Relaxed structures from a DFT study of S substituting for Si at the coincidence interface of tetragonal MoSi2(110) with Ti(0001)

They can include metastable forms and reference structures, such as a clean host or a free molecule. Learned potentials proposed many of the starting structures, and made any amorphous part.

A periodic cell (Mo24SSi47Ti36), relaxed in r2SCAN with the first 21 atoms held:
108
Lattice="9.0347 0 0 4.4959 7.8367 0 -0.3944 -0.2284 22.7739" pbc="T T T"
Ti 10.515 4.364 19.083
Ti 2.944 1.772 19.324
Ti 8.995 6.924 19.324
Ti 9.066 1.795 19.374
Ti 4.445 4.382 19.382
Ti 7.566 4.385 19.374
Ti 12.007 6.927 19.382
Ti 5.987 1.741 19.536
Ti 5.987 6.974 19.546
Si 1.507 1.673 21.552
Si 3.768 3.001 21.553
Si 8.192 3.019 21.574
Mo 10.505 4.358 21.635
Si 3.793 5.704 21.577
Si 8.194 5.726 21.552
Si 10.471 7.027 21.553
Mo 8.253 0.445 21.748
Mo 5.99 4.352 21.748
Mo 3.745 0.443 21.766
Si 5.981 1.738 21.974
Si 6.003 6.984 21.979
Si 9.782 3.943 1.081
Si 12.009 5.233 1.084
Si 3.035 0.036 1.237
Si 7.522 0.011 1.153
Si 5.235 1.31 1.238
Si 9.776 1.331 1.157
Mo 2.997 2.633 1.153
Mo 7.54 2.644 1.212
Si 5.248 3.94 1.154
Si 7.513 5.238 1.157
Mo 5.221 6.535 1.21
Mo 9.764 6.546 1.153
Mo 4.132 0.674 3.449
Mo 8.645 0.67 3.435
Si 1.875 1.993 3.419
Si 4.106 3.284 3.417
Si 8.636 3.283 3.447
Mo 6.375 4.591 3.437
Mo 10.892 4.588 3.42
Si 4.11 5.894 3.432
Si 8.648 5.895 3.422
Si 6.355 7.194 3.442
Si 10.877 7.188 3.419
Si 6.405 1.99 3.457
Si 3.011 0.024 5.686
Si 7.522 0.032 5.713
Si 0.714 1.328 5.689
Si 5.257 1.328 5.69
Mo 2.988 2.629 5.691
Mo 7.505 2.641 5.703
Si 5.263 3.941 5.713
Si 9.761 3.938 5.693
Si 2.961 5.23 5.671
Si 7.487 5.227 5.71
Mo 5.24 6.541 5.674
Mo 9.75 6.548 5.687
Mo 4.144 0.691 7.921
Mo 8.602 0.652 7.896
Si 1.845 1.985 7.938
Mo 10.869 4.575 7.929
Si 4.131 5.908 7.891
Si 6.306 7.222 7.89
Si 6.393 1.988 8.033
Si 4.12 3.279 7.979
Mo 6.367 4.596 7.989
Si 8.639 5.873 7.957
Si 10.888 7.209 7.965
Si 8.636 3.232 8.1
Si 3.011 5.246 9.95
Si 7.615 7.644 9.868
Mo 5.275 6.594 10.142
Mo 2.983 2.622 10.171
Mo 9.811 6.527 10.166
Si 7.571 0.02 10.302
Si 5.199 1.279 10.334
Mo 7.411 2.671 10.286
Si 5.21 3.982 10.346
Si 9.809 3.963 10.332
Si 7.495 5.244 10.373
S 1.407 0.947 10.924
Ti 3.147 0.01 12.358
Ti 3.059 5.236 12.395
Ti 6.103 0.064 12.538
Ti 0.01 0.041 12.618
Ti 1.486 2.635 12.584
Ti 4.615 2.603 12.551
Ti 6.098 5.167 12.612
Ti 9.01 5.162 12.573
Ti 7.589 2.59 12.835
Ti 10.601 4.395 14.748
Ti 3.062 1.684 14.772
Ti 4.504 4.355 14.788
Ti 12.047 6.945 14.786
Ti 6.081 6.98 14.812
Ti 9.007 7.007 14.758
Ti 6.006 1.723 14.878
Ti 9.053 1.718 14.904
Ti 7.524 4.351 14.891
Ti 1.532 2.605 17.038
Ti 3.051 5.253 17.048
Ti 9.023 5.258 17.039
Ti 2.975 -0.021 17.102
Ti 6.039 0.027 17.14
Ti 4.549 2.616 17.149
Ti 0.066 -0.038 17.162
Ti 7.488 2.592 17.194
Ti 6.007 5.295 17.161

A periodic cell (Mo24SSi47Ti36), relaxed in r2SCAN with the first 21 atoms held:
108
Lattice="9.0347 0 0 4.4959 7.8367 0 -0.3944 -0.2284 22.7739" pbc="T T T"
Ti 10.515 4.364 19.083
Ti 2.944 1.772 19.324
Ti 8.995 6.924 19.324
Ti 9.066 1.795 19.374
Ti 4.445 4.382 19.382
Ti 7.566 4.385 19.374
Ti 12.007 6.927 19.382
Ti 5.987 1.741 19.536
Ti 5.987 6.974 19.546
Si 1.507 1.673 21.552
Si 3.768 3.001 21.553
Si 8.192 3.019 21.574
Mo 10.505 4.358 21.635
Si 3.793 5.704 21.577
Si 8.194 5.726 21.552
Si 10.471 7.027 21.553
Mo 8.253 0.445 21.748
Mo 5.99 4.352 21.748
Mo 3.745 0.443 21.766
Si 5.981 1.738 21.974
Si 6.003 6.984 21.979
Si 9.787 3.942 1.082
Si 12.013 5.232 1.081
Si 3.041 0.035 1.236
Si 7.527 0.011 1.155
Si 5.238 1.308 1.238
Si 9.78 1.329 1.155
Mo 3.001 2.632 1.162
Mo 7.543 2.643 1.217
Si 5.252 3.939 1.155
Si 7.516 5.236 1.155
Mo 5.226 6.534 1.215
Mo 9.77 6.545 1.162
Mo 8.653 0.671 3.448
Si 1.883 1.991 3.42
Si 4.111 3.281 3.421
Si 8.643 3.281 3.449
Mo 6.384 4.588 3.448
Mo 10.898 4.587 3.433
Si 4.118 5.893 3.433
Si 8.657 5.895 3.419
Si 6.362 7.193 3.439
Si 10.884 7.186 3.421
Mo 4.139 0.672 3.459
Si 6.413 1.989 3.454
Si 3.022 0.026 5.69
Si 7.538 0.032 5.706
Si 0.73 1.323 5.708
Si 5.265 1.325 5.696
Mo 2.997 2.634 5.704
Mo 7.523 2.633 5.725
Si 5.274 3.941 5.706
Si 9.778 3.939 5.693
Si 2.967 5.228 5.679
Si 7.502 5.23 5.708
Mo 5.248 6.548 5.68
Mo 9.767 6.544 5.704
Mo 4.151 0.681 7.929
Si 4.145 5.91 7.861
Si 6.342 7.182 7.891
Mo 8.65 0.665 7.98
Si 1.867 1.986 7.982
Si 6.402 1.985 8.047
Si 4.145 3.262 7.956
Si 8.628 3.274 8.044
Mo 6.377 4.591 7.98
Mo 10.907 4.593 7.996
Si 8.642 5.886 7.982
Si 10.883 7.228 7.956
Si 2.974 0 9.934
S 2.981 5.235 10.039
Mo 5.2 6.521 10.137
Mo 2.993 2.672 10.151
Mo 9.798 6.521 10.151
Si 7.537 0.051 10.343
Si 5.165 1.267 10.346
Mo 7.504 2.622 10.264
Si 5.29 3.931 10.343
Si 9.716 3.903 10.34
Si 0.808 1.242 10.377
Si 7.47 5.339 10.377
Ti 3.003 0.013 12.36
Ti 2.983 5.234 12.354
Ti 6.022 0.073 12.542
Ti 4.556 2.603 12.541
Ti -0.022 0.057 12.59
Ti 1.417 2.6 12.553
Ti 6.031 5.205 12.591
Ti 8.952 5.188 12.553
Ti 7.508 2.623 12.827
Ti 10.541 4.38 14.739
Ti 3.004 1.685 14.751
Ti 4.466 4.36 14.777
Ti 6.035 7.003 14.802
Ti 8.947 7.02 14.751
Ti 11.998 6.956 14.777
Ti 5.964 1.729 14.882
Ti 9.011 1.724 14.881
Ti 7.476 4.375 14.881
Ti 1.507 2.605 17.036
Ti 3.025 5.259 17.039
Ti 9.002 5.263 17.036
Ti 2.955 -0.014 17.103
Ti 6.02 0.03 17.142
Ti 4.519 2.622 17.142
Ti 0.037 -0.03 17.156
Ti 7.471 2.601 17.187
Ti 5.985 5.299 17.156

A periodic cell (Mo24SSi47Ti36), relaxed in r2SCAN with the first 21 atoms held:
108
Lattice="9.0347 0 0 4.4959 7.8367 0 -0.3944 -0.2284 22.7739" pbc="T T T"
Ti 10.515 4.364 19.083
Ti 2.944 1.772 19.324
Ti 8.995 6.924 19.324
Ti 9.066 1.795 19.374
Ti 4.445 4.382 19.382
Ti 7.566 4.385 19.374
Ti 12.007 6.927 19.382
Ti 5.987 1.741 19.536
Ti 5.987 6.974 19.546
Si 1.507 1.673 21.552
Si 3.768 3.001 21.553
Si 8.192 3.019 21.574
Mo 10.505 4.358 21.635
Si 3.793 5.704 21.577
Si 8.194 5.726 21.552
Si 10.471 7.027 21.553
Mo 8.253 0.445 21.748
Mo 5.99 4.352 21.748
Mo 3.745 0.443 21.766
Si 5.981 1.738 21.974
Si 6.003 6.984 21.979
Si 9.785 3.942 1.081
Si 12.012 5.232 1.081
Si 3.039 0.035 1.238
Si 7.526 0.011 1.155
Si 5.237 1.308 1.239
Si 9.778 1.329 1.156
Mo 2.999 2.632 1.163
Mo 7.541 2.642 1.218
Si 5.251 3.938 1.155
Si 7.515 5.237 1.156
Mo 5.226 6.534 1.215
Mo 9.768 6.545 1.163
Mo 8.651 0.67 3.449
Si 1.881 1.99 3.422
Si 4.109 3.28 3.42
Si 8.639 3.279 3.445
Mo 6.381 4.588 3.449
Mo 10.895 4.586 3.432
Si 4.115 5.891 3.431
Si 8.654 5.895 3.422
Si 6.359 7.191 3.444
Si 10.882 7.186 3.42
Mo 4.137 0.671 3.462
Si 6.409 1.988 3.459
Si 3.024 0.028 5.694
Si 7.531 0.028 5.709
Si 0.723 1.319 5.708
Si 5.261 1.323 5.708
Mo 3.003 2.622 5.706
Mo 7.515 2.629 5.726
Si 5.267 3.937 5.709
Si 9.775 3.937 5.683
Si 2.969 5.229 5.678
Si 7.495 5.226 5.708
Mo 5.24 6.544 5.681
Mo 9.76 6.554 5.705
Mo 10.879 4.578 7.928
Si 4.144 5.91 7.89
Si 6.34 7.182 7.864
Mo 4.122 0.664 8.002
Mo 8.652 0.667 7.982
Si 1.851 1.998 7.958
Si 6.406 1.987 8.045
Si 4.13 3.273 7.986
Si 8.632 3.276 8.049
Mo 6.379 4.592 7.982
Si 8.646 5.867 7.958
Si 10.885 7.209 7.986
Si 3.018 5.258 9.935
S 3.005 0.017 10.033
Mo 5.285 6.57 10.136
Mo 3.001 2.606 10.153
Mo 9.745 6.562 10.153
Si 0.72 1.323 10.342
Si 5.308 1.351 10.337
Mo 7.528 2.637 10.267
Si 7.496 5.222 10.342
Si 7.564 -0.064 10.382
Si 5.203 4.013 10.383
Si 9.86 3.987 10.352
Ti 3.026 0.029 12.345
Ti 3.012 5.253 12.364
Ti 6.031 0.078 12.548
Ti 4.564 2.611 12.548
Ti 8.958 5.2 12.55
Ti 0.013 0.083 12.592
Ti 1.429 2.601 12.55
Ti 6.07 5.225 12.592
Ti 7.52 2.631 12.825
Ti 3.016 1.691 14.748
Ti 10.568 4.397 14.726
Ti 8.958 7.028 14.748
Ti 4.479 4.376 14.776
Ti 6.05 7.013 14.801
Ti 12.017 6.962 14.776
Ti 5.98 1.739 14.885
Ti 9.022 1.738 14.882
Ti 7.493 4.378 14.882
Ti 1.512 2.614 17.034
Ti 3.032 5.264 17.037
Ti 9.012 5.265 17.033
Ti 2.962 -0.01 17.101
Ti 6.027 0.035 17.141
Ti 4.527 2.627 17.141
Ti 0.044 -0.026 17.154
Ti 7.475 2.603 17.191
Ti 5.991 5.304 17.154

A periodic cell (Mo24SSi47Ti36), relaxed in r2SCAN with the first 21 atoms held:
108
Lattice="9.0347 0 0 4.4959 7.8367 0 -0.3944 -0.2284 22.7739" pbc="T T T"
Ti 10.515 4.364 19.083
Ti 2.944 1.772 19.324
Ti 8.995 6.924 19.324
Ti 9.066 1.795 19.374
Ti 4.445 4.382 19.382
Ti 7.566 4.385 19.374
Ti 12.007 6.927 19.382
Ti 5.987 1.741 19.536
Ti 5.987 6.974 19.546
Si 1.507 1.673 21.552
Si 3.768 3.001 21.553
Si 8.192 3.019 21.574
Mo 10.505 4.358 21.635
Si 3.793 5.704 21.577
Si 8.194 5.726 21.552
Si 10.471 7.027 21.553
Mo 8.253 0.445 21.748
Mo 5.99 4.352 21.748
Mo 3.745 0.443 21.766
Si 5.981 1.738 21.974
Si 6.003 6.984 21.979
Si 9.785 3.941 1.081
Si 12.011 5.23 1.083
Si 3.037 0.033 1.237
Si 7.524 0.009 1.154
Si 5.236 1.307 1.237
Si 9.777 1.327 1.157
Mo 2.999 2.63 1.158
Mo 7.541 2.641 1.214
Si 5.249 3.937 1.154
Si 7.513 5.235 1.157
Mo 5.223 6.532 1.212
Mo 9.766 6.544 1.158
Mo 8.65 0.666 3.445
Si 1.878 1.988 3.421
Si 4.107 3.278 3.422
Si 8.641 3.279 3.439
Mo 6.379 4.586 3.444
Mo 10.894 4.584 3.422
Si 4.112 5.888 3.431
Si 8.652 5.892 3.421
Si 6.357 7.189 3.443
Si 10.88 7.183 3.422
Mo 4.133 0.668 3.453
Si 6.409 1.986 3.453
Si 3.017 0.021 5.696
Si 7.529 0.023 5.71
Si 0.721 1.32 5.71
Si 5.255 1.318 5.68
Mo 2.99 2.633 5.692
Mo 7.514 2.626 5.712
Si 5.264 3.934 5.71
Si 9.772 3.933 5.688
Si 2.963 5.223 5.679
Si 7.496 5.22 5.71
Mo 5.235 6.539 5.685
Mo 9.764 6.535 5.692
Mo 4.121 0.661 7.88
Mo 10.867 4.568 7.949
Si 4.136 5.902 7.899
Si 6.328 7.172 7.878
Mo 8.634 0.676 7.992
Si 1.871 1.972 7.98
Si 6.407 1.985 7.954
Si 4.126 3.26 7.974
Mo 6.38 4.568 7.992
Si 8.634 5.893 7.98
Si 10.874 7.208 7.974
Si 8.627 3.27 8.073
Si 2.934 -0.027 9.906
Si 2.998 5.244 9.95
Mo 5.243 6.543 10.131
Mo 3.048 2.592 10.169
Mo 9.758 6.606 10.168
Mo 7.473 2.602 10.278
Si 7.614 -0.09 10.369
Si 0.791 1.266 10.388
Si 9.837 3.971 10.364
Si 5.208 4.064 10.369
Si 7.485 5.307 10.388
S 5.196 1.283 10.557
Ti 2.908 -0.043 12.362
Ti 3.027 5.259 12.387
Ti -0.003 0.079 12.625
Ti 6.055 0.11 12.559
Ti 1.481 2.606 12.559
Ti 4.605 2.612 12.557
Ti 6.06 5.21 12.626
Ti 8.99 5.24 12.559
Ti 7.608 2.68 12.831
Ti 10.566 4.394 14.733
Ti 3.053 1.697 14.751
Ti 4.474 4.37 14.791
Ti 6.061 7.018 14.803
Ti 12.011 6.958 14.79
Ti 8.983 7.055 14.751
Ti 9.055 1.743 14.891
Ti 6.024 1.764 14.874
Ti 7.516 4.402 14.891
Ti 1.53 2.617 17.035
Ti 3.032 5.263 17.044
Ti 9.024 5.277 17.034
Ti 2.967 -0.007 17.105
Ti 6.033 0.05 17.148
Ti 4.543 2.623 17.148
Ti 0.049 -0.026 17.155
Ti 7.487 2.61 17.189
Ti 5.995 5.307 17.155

A periodic cell (Mo24SSi47Ti36), relaxed in r2SCAN with the first 21 atoms held:
108
Lattice="9.0347 0 0 4.4959 7.8367 0 -0.3944 -0.2284 22.7739" pbc="T T T"
Ti 10.515 4.364 19.083
Ti 2.944 1.772 19.324
Ti 8.995 6.924 19.324
Ti 9.066 1.795 19.374
Ti 4.445 4.382 19.382
Ti 7.566 4.385 19.374
Ti 12.007 6.927 19.382
Ti 5.987 1.741 19.536
Ti 5.987 6.974 19.546
Si 1.507 1.673 21.552
Si 3.768 3.001 21.553
Si 8.192 3.019 21.574
Mo 10.505 4.358 21.635
Si 3.793 5.704 21.577
Si 8.194 5.726 21.552
Si 10.471 7.027 21.553
Mo 8.253 0.445 21.748
Mo 5.99 4.352 21.748
Mo 3.745 0.443 21.766
Si 5.981 1.738 21.974
Si 6.003 6.984 21.979
Si 9.788 3.938 1.083
Si 12.015 5.228 1.082
Si 3.041 0.031 1.238
Si 7.528 0.006 1.155
Si 0.747 1.326 1.155
Si 5.24 1.304 1.238
Mo 3.003 2.629 1.157
Mo 7.545 2.638 1.214
Si 5.253 3.935 1.156
Si 7.517 5.233 1.155
Mo 5.227 6.531 1.212
Mo 9.77 6.541 1.156
Mo 8.658 0.662 3.443
Si 1.886 1.983 3.421
Si 4.116 3.274 3.422
Si 8.645 3.273 3.447
Mo 6.386 4.581 3.442
Mo 10.9 4.579 3.424
Si 4.121 5.884 3.434
Si 8.656 5.885 3.416
Si 6.364 7.183 3.445
Si 10.886 7.178 3.419
Mo 4.14 0.663 3.453
Si 6.415 1.981 3.456
Si 3.027 0.012 5.687
Si 7.545 0.022 5.689
Si 0.735 1.312 5.716
Si 5.27 1.316 5.697
Mo 3.01 2.62 5.694
Mo 7.518 2.631 5.712
Si 5.279 3.928 5.713
Si 9.78 3.926 5.684
Si 2.979 5.216 5.679
Si 7.505 5.214 5.718
Mo 5.256 6.521 5.685
Mo 9.769 6.536 5.692
Mo 4.164 0.663 7.928
Mo 8.685 0.668 7.908
Mo 10.877 4.569 7.932
Si 4.138 5.906 7.907
Si 6.346 7.17 7.893
Si 10.889 7.19 7.901
Si 1.875 1.969 7.966
Si 6.421 1.952 8.044
Si 4.138 3.265 7.974
Mo 6.396 4.564 8.029
Si 8.65 5.867 7.998
Si 8.64 3.248 8.053
Si 2.992 -0.022 9.934
Si 3.028 5.154 9.957
Mo 5.177 6.568 10.143
Mo 3.006 2.619 10.154
Mo 9.817 6.537 10.174
Si 0.867 1.285 10.333
Si 5.127 1.293 10.34
Mo 7.54 2.488 10.278
Si 9.827 3.946 10.361
Si 5.246 3.968 10.389
Si 7.485 5.314 10.382
S 7.546 -0.094 10.591
Ti 3.008 0.029 12.37
Ti 3.003 5.152 12.416
Ti 6.034 0.081 12.546
Ti 8.993 5.248 12.546
Ti -0.032 0.122 12.582
Ti 1.403 2.595 12.574
Ti 4.579 2.605 12.562
Ti 6.006 5.288 12.615
Ti 7.49 2.76 12.821
Ti 10.53 4.391 14.747
Ti 3.015 1.715 14.752
Ti 4.484 4.349 14.796
Ti 12.018 6.933 14.768
Ti 8.952 7.047 14.762
Ti 6.015 7.06 14.803
Ti 5.985 1.74 14.88
Ti 8.983 1.742 14.883
Ti 7.487 4.43 14.876
Ti 1.507 2.608 17.034
Ti 3.025 5.265 17.043
Ti 9.003 5.274 17.041
Ti 2.95 0.001 17.104
Ti 6.035 0.043 17.142
Ti 4.524 2.615 17.149
Ti 0.027 -0.019 17.16
Ti 7.465 2.627 17.187
Ti 5.99 5.32 17.155

A periodic cell (Mo24SSi47Ti36), relaxed in r2SCAN with the first 21 atoms held:
108
Lattice="9.0347 0 0 4.4959 7.8367 0 -0.3944 -0.2284 22.7739" pbc="T T T"
Ti 10.515 4.364 19.083
Ti 2.944 1.772 19.324
Ti 8.995 6.924 19.324
Ti 9.066 1.795 19.374
Ti 4.445 4.382 19.382
Ti 7.566 4.385 19.374
Ti 12.007 6.927 19.382
Ti 5.987 1.741 19.536
Ti 5.987 6.974 19.546
Si 1.507 1.673 21.552
Si 3.768 3.001 21.553
Si 8.192 3.019 21.574
Mo 10.505 4.358 21.635
Si 3.793 5.704 21.577
Si 8.194 5.726 21.552
Si 10.471 7.027 21.553
Mo 8.253 0.445 21.748
Mo 5.99 4.352 21.748
Mo 3.745 0.443 21.766
Si 5.981 1.738 21.974
Si 6.003 6.984 21.979
Si 9.788 3.943 1.081
Si 12.016 5.233 1.08
Si 3.042 0.035 1.237
Si 7.529 0.011 1.156
Si 5.24 1.309 1.237
Si 9.782 1.33 1.155
Mo 3.003 2.633 1.157
Mo 7.545 2.644 1.213
Si 5.254 3.94 1.156
Si 7.518 5.238 1.155
Mo 5.229 6.535 1.212
Mo 9.772 6.546 1.157
Mo 8.657 0.67 3.444
Si 1.887 1.991 3.421
Si 6.414 1.989 3.45
Si 4.116 3.282 3.421
Si 8.646 3.281 3.442
Mo 6.386 4.59 3.443
Mo 10.904 4.589 3.421
Si 4.122 5.894 3.433
Si 8.66 5.897 3.421
Si 6.367 7.194 3.442
Si 10.889 7.189 3.421
Mo 4.143 0.673 3.451
Si 3.032 0.029 5.692
Si 7.54 0.035 5.709
Si 0.737 1.323 5.71
Si 5.271 1.326 5.701
Mo 3.013 2.62 5.69
Mo 7.527 2.633 5.711
Si 5.28 3.937 5.709
Si 9.787 3.942 5.664
Si 2.979 5.232 5.682
Si 7.507 5.232 5.71
Mo 5.257 6.551 5.683
Mo 9.766 6.561 5.69
Mo 10.919 4.598 7.864
Si 4.161 5.916 7.879
Si 6.354 7.186 7.896
Mo 4.168 0.687 7.95
Mo 8.654 0.686 7.992
Si 1.871 2.001 7.975
Si 4.129 3.286 7.98
Si 8.633 3.273 7.957
Mo 6.399 4.579 7.992
Si 8.66 5.878 7.974
Si 10.898 7.197 7.98
Si 6.412 1.987 8.072
Si 2.992 0.006 9.941
Si 3.054 5.275 9.909
Mo 5.245 6.544 10.132
Mo 2.946 2.678 10.17
Mo 9.783 6.473 10.169
Mo 7.556 2.65 10.281
Si 7.549 -0.032 10.388
Si 0.806 1.187 10.364
Si 5.178 1.273 10.36
Si 5.226 3.978 10.388
Si 7.424 5.359 10.364
S 9.812 3.957 10.597
Ti 3.007 0.015 12.376
Ti 3.076 5.287 12.378
Ti 5.991 0.016 12.551
Ti -0.018 0.079 12.617
Ti 1.399 2.591 12.569
Ti 4.492 2.603 12.551
Ti 6.053 5.197 12.618
Ti 8.937 5.175 12.569
Ti 7.423 2.573 12.836
Ti 10.578 4.4 14.724
Ti 2.971 1.676 14.762
Ti 4.474 4.356 14.786
Ti 6.02 6.993 14.809
Ti 8.925 6.996 14.762
Ti 11.998 6.965 14.786
Ti 5.925 1.706 14.882
Ti 8.997 1.741 14.89
Ti 7.485 4.352 14.89
Ti 1.492 2.615 17.04
Ti 9.004 5.245 17.039
Ti 3.025 5.259 17.041
Ti 2.947 -0.019 17.108
Ti 6.011 0.025 17.144
Ti 4.51 2.616 17.144
Ti 0.039 -0.029 17.159
Ti 7.45 2.588 17.193
Ti 5.988 5.299 17.16

A periodic cell (Mo24SSi47Ti36), relaxed in r2SCAN with the first 21 atoms held:
108
Lattice="9.0347 0 0 4.4959 7.8367 0 -0.3944 -0.2284 22.7739" pbc="T T T"
Ti 10.515 4.364 19.083
Ti 2.944 1.772 19.324
Ti 8.995 6.924 19.324
Ti 9.066 1.795 19.374
Ti 4.445 4.382 19.382
Ti 7.566 4.385 19.374
Ti 12.007 6.927 19.382
Ti 5.987 1.741 19.536
Ti 5.987 6.974 19.546
Si 1.507 1.673 21.552
Si 3.768 3.001 21.553
Si 8.192 3.019 21.574
Mo 10.505 4.358 21.635
Si 3.793 5.704 21.577
Si 8.194 5.726 21.552
Si 10.471 7.027 21.553
Mo 8.253 0.445 21.748
Mo 5.99 4.352 21.748
Mo 3.745 0.443 21.766
Si 5.981 1.738 21.974
Si 6.003 6.984 21.979
Si 9.781 3.946 1.084
Si 12.01 5.237 1.085
Si 3.033 0.039 1.243
Si 7.522 0.015 1.159
Si 5.232 1.314 1.242
Si 9.774 1.334 1.157
Mo 2.995 2.636 1.153
Mo 7.537 2.647 1.213
Si 5.246 3.943 1.157
Si 7.511 5.242 1.158
Mo 5.221 6.538 1.211
Mo 9.764 6.551 1.151
Mo 8.643 0.678 3.44
Si 1.871 1.996 3.425
Si 4.102 3.287 3.42
Si 8.632 3.288 3.446
Mo 6.373 4.597 3.439
Mo 10.888 4.596 3.417
Si 4.114 5.905 3.445
Si 8.643 5.904 3.425
Si 10.873 7.197 3.421
Mo 4.127 0.679 3.456
Si 6.396 1.993 3.464
Si 6.354 7.202 3.451
Si 2.999 0.034 5.718
Si 7.52 0.041 5.697
Si 0.72 1.327 5.722
Si 5.239 1.33 5.744
Mo 2.985 2.641 5.685
Mo 7.503 2.642 5.703
Si 9.759 3.948 5.675
Si 5.256 3.95 5.692
Si 2.963 5.245 5.667
Si 7.485 5.25 5.715
Mo 5.238 6.562 5.69
Mo 9.751 6.56 5.686
Mo 10.857 4.595 7.894
Si 4.133 5.931 7.876
Mo 4.136 0.695 7.957
Mo 8.629 0.691 7.974
Si 1.872 1.975 7.974
Si 6.383 1.996 8.042
Si 4.113 3.296 7.95
Si 8.617 3.291 8.009
Mo 6.366 4.6 7.968
Si 8.616 5.937 7.968
Si 10.876 7.225 7.963
Si 6.39 7.24 8.076
Si 2.973 5.271 9.922
Mo 2.976 2.722 10.128
Mo 9.794 6.534 10.147
Si 0.802 1.269 10.217
Si 5.159 1.302 10.246
Si 9.794 3.966 10.223
Si 7.455 5.367 10.184
Mo 5.177 6.548 10.153
Mo 7.503 2.662 10.281
Si 5.204 3.998 10.274
Si 7.52 -0.012 10.36
Ti 2.978 0.054 11.165
Ti 1.418 2.649 12.401
Ti 4.53 2.667 12.425
Ti 8.973 5.206 12.351
Ti 3.019 5.309 12.381
Ti 5.933 0.144 12.486
Ti -0.017 0.189 12.536
Ti 6.008 5.233 12.462
Ti 7.499 2.669 12.855
S 7.565 6.871 13.38
Ti 3.004 1.459 14.467
Ti 10.534 4.322 14.674
Ti 11.994 7.089 14.734
Ti 4.491 4.287 14.779
Ti 7.483 4.562 14.8
Ti 5.932 1.719 14.872
Ti 9.062 1.744 14.896
Ti 5.759 6.977 14.948
Ti 9.232 7.006 15.063
Ti 1.594 2.579 16.992
Ti 9.01 5.149 17.043
Ti 2.987 5.335 16.986
Ti 2.899 0.002 17.09
Ti 4.465 2.523 17.105
Ti 7.444 2.69 17.134
Ti -0.005 -0.027 17.211
Ti 6.152 0.107 17.217
Ti 6.006 5.269 17.153

A slab (Mo24SSi47Ti36, net moment 8.4 μB), relaxed in r2SCAN with the first 21 atoms held:
108
Lattice="9.0347 0 0 4.4959 7.8367 0 0 0 33.43" pbc="T T F"
Ti 10.516 4.363 13.016
Ti 2.945 1.771 13.257
Ti 9.066 1.794 13.306
Ti 4.446 4.381 13.315
Ti 7.566 4.384 13.306
Ti 8.995 6.923 13.257
Ti 12.007 6.926 13.315
Ti 5.987 1.74 13.469
Ti 5.987 6.973 13.479
Si 1.507 1.672 15.484
Si 3.769 3 15.485
Si 8.193 3.018 15.507
Si 3.794 5.703 15.51
Si 8.194 5.725 15.484
Si 10.472 7.026 15.485
Mo 10.506 4.357 15.568
Mo 3.746 0.442 15.699
Mo 8.253 0.444 15.681
Mo 5.991 4.351 15.681
Si 5.982 1.737 15.907
Si 6.004 6.983 15.912
S 4.456 0.962 4.876
Ti 10.507 7.835 6.446
Ti 10.505 2.616 6.53
Ti 5.992 5.231 6.536
Ti 7.472 7.817 6.488
Ti 9.021 0.017 6.609
Ti 7.53 2.632 6.567
Ti 4.505 2.663 6.56
Ti 12.023 5.237 6.553
Ti 8.995 5.196 6.658
Ti 2.967 1.711 8.679
Ti 6.031 1.695 8.709
Ti 9.009 1.791 8.717
Ti 7.408 4.333 8.73
Ti 10.567 4.317 8.691
Ti 4.508 4.408 8.718
Ti 6.016 6.937 8.729
Ti 11.95 6.986 8.696
Ti 9.02 7.06 8.695
Ti 1.493 2.587 10.994
Ti 8.982 5.246 10.958
Ti 3.022 5.264 11.008
Ti 6.025 0.051 11.08
Ti 4.536 2.609 11.058
Ti 7.471 2.599 11.115
Ti 6 5.295 11.112
Ti 4.534 7.821 11.084
Ti 7.439 7.814 11.07
Si 9.394 3.713 17.793
Si 11.622 5.004 17.794
Si 4.845 1.079 17.947
Si 9.387 1.1 17.865
Mo 2.608 2.402 17.858
Mo 7.151 2.414 17.918
Si 4.858 3.71 17.866
Si 7.124 5.008 17.865
Mo 4.833 6.304 17.919
Mo 9.376 6.316 17.858
Si 7.139 7.64 17.95
Si 11.629 7.617 17.866
Mo 8.261 0.438 20.146
Si 1.489 1.759 20.134
Si 3.72 3.051 20.132
Mo 5.989 4.36 20.146
Mo 10.509 4.359 20.128
Si 8.261 5.666 20.134
Si 10.492 6.958 20.132
Mo 3.743 0.441 20.158
Si 6.011 1.754 20.163
Si 8.257 3.055 20.15
Si 3.727 5.664 20.156
Si 5.969 6.962 20.164
Si 4.858 1.087 22.432
Si 9.386 1.093 22.415
Mo 2.603 2.406 22.393
Mo 7.132 2.403 22.39
Si 4.867 3.71 22.403
Si 9.394 3.713 22.403
Si 7.117 5.011 22.415
Si 11.625 5.006 22.408
Mo 4.858 6.319 22.411
Mo 9.376 6.311 22.393
Si 7.116 7.627 22.414
Si 11.634 7.626 22.403
Mo 8.253 0.444 24.636
Mo 3.767 0.455 24.607
Mo 5.99 4.351 24.636
Mo 10.51 4.36 24.648
Si 1.509 1.724 24.722
Si 6.004 1.75 24.661
Si 3.715 3.043 24.694
Si 8.25 3.051 24.666
Si 3.753 5.679 24.698
Si 8.24 5.701 24.722
Si 5.987 6.973 24.732
Si 10.482 6.958 24.694
Mo 7.106 2.389 26.794
Si 4.85 1.082 26.863
Si 9.33 1.11 26.933
Mo 2.585 2.413 26.867
Si 4.897 3.7 26.896
Si 9.355 3.691 26.898
Si 7.104 4.954 26.933
Si 11.625 5.006 26.884
Mo 4.867 6.325 26.858
Mo 9.373 6.291 26.867
Si 11.64 7.657 26.896
